Relaxed point defects in Au3InSn (Pmmn)

Each is one defect in a periodic cell, named by the atoms that it adds and removes. Nearby atoms may have rearranged, and its site needn't be the most stable one. Unless it was free, the lattice is the bulk crystal's, which may come from another functional.

One Au vacancy (Au35In12Sn12), relaxed in r2SCAN:
59
Lattice="0 5.6323 -9.6812 0 0 -19.3623 -11.6963 0 0" pbc="T T T"
Au -8.832 5.582 -26.106
Au -0.915 5.582 -26.106
In -8.901 4.224 -23.659
In -0.846 4.224 -23.659
In -4.873 4.285 -23.742
Au -10.722 2.8 -22.175
Au -6.781 2.802 -22.244
Au -2.966 2.802 -22.244
Au -8.778 4.203 -20.552
Au -0.969 4.203 -20.552
Au -4.873 4.251 -20.5
Sn -8.78 1.385 -20.276
Sn -0.967 1.385 -20.276
Sn -4.873 1.432 -20.196
Sn -10.722 4.191 -18.504
Sn -6.83 4.233 -18.425
Sn -2.917 4.233 -18.425
Au -10.722 1.363 -18.21
Au -6.899 1.43 -18.165
Au -2.848 1.43 -18.165
Au -4.873 0.007 -16.498
Au -4.873 2.842 -16.505
Au -8.746 5.562 -16.471
Au -1.001 5.562 -16.471
Au -8.955 2.775 -16.393
Au -0.792 2.775 -16.393
In -6.852 1.432 -14.999
In -2.894 1.432 -14.999
In -10.722 1.185 -14.657
In -4.873 4.263 -14.082
In -8.817 4.167 -14.002
In -0.93 4.167 -14.002
Au -6.896 0.013 -12.576
Au -2.851 0.013 -12.576
Au -6.771 2.803 -12.555
Au -2.976 2.803 -12.555
Au -10.722 5.599 -12.499
Au -10.722 2.657 -12.385
Au -8.755 4.195 -10.798
Au -0.992 4.195 -10.798
Au -4.873 4.256 -10.773
Sn -8.784 1.361 -10.63
Sn -4.873 1.422 -10.599
Sn -0.963 1.361 -10.63
Sn -10.722 4.177 -8.738
Sn -6.846 4.233 -8.713
Sn -2.901 4.233 -8.713
Au -6.85 1.418 -8.551
Au -2.897 1.418 -8.551
Au -10.722 1.35 -8.529
Au -4.873 0.009 -6.825
Au -8.792 2.793 -6.759
Au -4.873 2.844 -6.801
Au -0.955 2.793 -6.759
In -6.825 1.413 -5.287
In -2.922 1.413 -5.287
In -10.722 1.344 -5.245
Au -6.831 0.013 -2.854
Au -2.916 0.013 -2.854

One In vacancy (Au36In11Sn12), relaxed in r2SCAN:
59
Lattice="0 5.6323 -9.6812 0 0 -19.3623 -11.6963 0 0" pbc="T T T"
In -4.873 4.189 -23.768
In -8.852 4.387 -23.684
In -0.895 4.387 -23.684
Au -6.86 2.82 -22.257
Au -2.886 2.82 -22.257
Au -10.721 2.892 -22.199
Au -4.873 4.154 -20.467
Au -8.747 4.266 -20.494
Au -0.999 4.266 -20.494
Sn -8.757 1.441 -20.318
Sn -0.989 1.441 -20.318
Sn -4.873 1.36 -20.182
Sn -6.85 4.209 -18.395
Sn -2.896 4.209 -18.395
Sn -10.721 4.285 -18.443
Au -10.721 1.446 -18.282
Au -6.894 1.367 -18.174
Au -2.853 1.367 -18.174
Au -8.833 2.898 -16.57
Au -0.914 2.898 -16.57
Au -4.873 0.002 -16.486
Au -4.873 2.815 -16.461
Au -4.873 5.607 -16.492
Au -9.056 0.073 -16.397
Au -0.691 0.073 -16.397
In -6.927 1.388 -15.034
In -2.82 1.388 -15.034
Au -10.721 1.814 -14.644
In -9.047 4.008 -13.971
In -0.699 4.008 -13.971
In -4.873 4.222 -14.046
Au -6.747 0.035 -12.557
Au -2.999 0.035 -12.557
Au -6.886 2.819 -12.608
Au -2.86 2.819 -12.608
Au -10.721 0.237 -12.384
Au -8.782 4.246 -10.871
Au -4.873 4.185 -10.852
Au -0.965 4.246 -10.871
Sn -4.873 1.38 -10.597
Sn -8.793 1.465 -10.621
Sn -0.953 1.465 -10.621
Sn -10.721 4.241 -8.816
Sn -6.823 4.209 -8.76
Sn -2.923 4.209 -8.76
Au -6.859 1.388 -8.539
Au -2.887 1.388 -8.539
Au -10.721 1.456 -8.499
Au -4.873 2.831 -6.838
Au -8.738 2.913 -6.778
Au -1.009 2.913 -6.778
Au -8.814 0.028 -6.669
Au -0.932 0.028 -6.669
In -6.821 1.409 -5.299
In -2.925 1.409 -5.299
In -10.721 1.499 -5.225
Au -6.862 0.017 -2.901
Au -2.884 0.017 -2.901
Au -10.721 0.036 -2.825

One Sn vacancy (Au36In12Sn11), relaxed in r2SCAN:
59
Lattice="0 5.6323 -9.6812 0 0 -19.3623 -11.6963 0 0" pbc="T T T"
Au -8.759 5.615 -26.179
Au -4.87 5.619 -26.152
Au -0.895 5.613 -26.178
In -8.802 4.225 -23.735
In -4.956 4.225 -23.711
In -0.94 4.225 -23.713
Au -10.658 2.812 -22.16
Au -6.927 2.814 -22.187
Au -2.94 2.822 -22.239
Au -2.94 5.628 -22.239
Au -4.93 4.225 -20.503
Sn -8.763 1.44 -20.395
Au -0.824 4.225 -20.446
Sn -4.852 1.411 -20.298
Sn -0.952 1.422 -20.281
Sn -2.825 4.225 -18.514
Au -10.66 1.434 -18.306
Au -6.841 1.404 -18.28
Sn -6.661 4.225 -18.265
Au -2.91 1.406 -18.22
Au -10.716 4.225 -18.247
Au -8.777 2.836 -16.567
Au -8.777 5.614 -16.567
Au -4.829 2.821 -16.479
Au -0.944 2.823 -16.529
Au -4.829 5.63 -16.479
Au -0.944 5.628 -16.529
In -10.685 1.404 -14.983
In -6.831 1.418 -14.998
In -2.864 1.383 -14.996
In -8.728 4.225 -14.122
In -4.806 4.225 -14.054
In -0.94 4.225 -14.123
Au -10.7 2.807 -12.608
Au -6.778 2.802 -12.586
Au -2.845 2.787 -12.581
Au -10.658 0.006 -12.479
Au -6.927 0.004 -12.505
Au -8.756 4.225 -10.888
Au -4.813 4.225 -10.861
Au -0.954 4.225 -10.847
Sn -8.763 1.379 -10.714
Sn -4.852 1.407 -10.617
Sn -0.952 1.396 -10.6
Sn -10.688 4.225 -8.845
Sn -6.838 4.225 -8.824
Sn -2.908 4.225 -8.737
Au -10.66 1.384 -8.625
Au -6.841 1.414 -8.599
Au -2.91 1.412 -8.539
Au -8.759 2.835 -6.817
Au -4.87 2.831 -6.79
Au -0.895 2.837 -6.815
In -10.685 1.414 -5.302
In -6.831 1.401 -5.317
In -2.864 1.435 -5.315
Au -10.7 0.011 -2.927
Au -6.778 0.017 -2.905
Au -2.845 0.032 -2.9
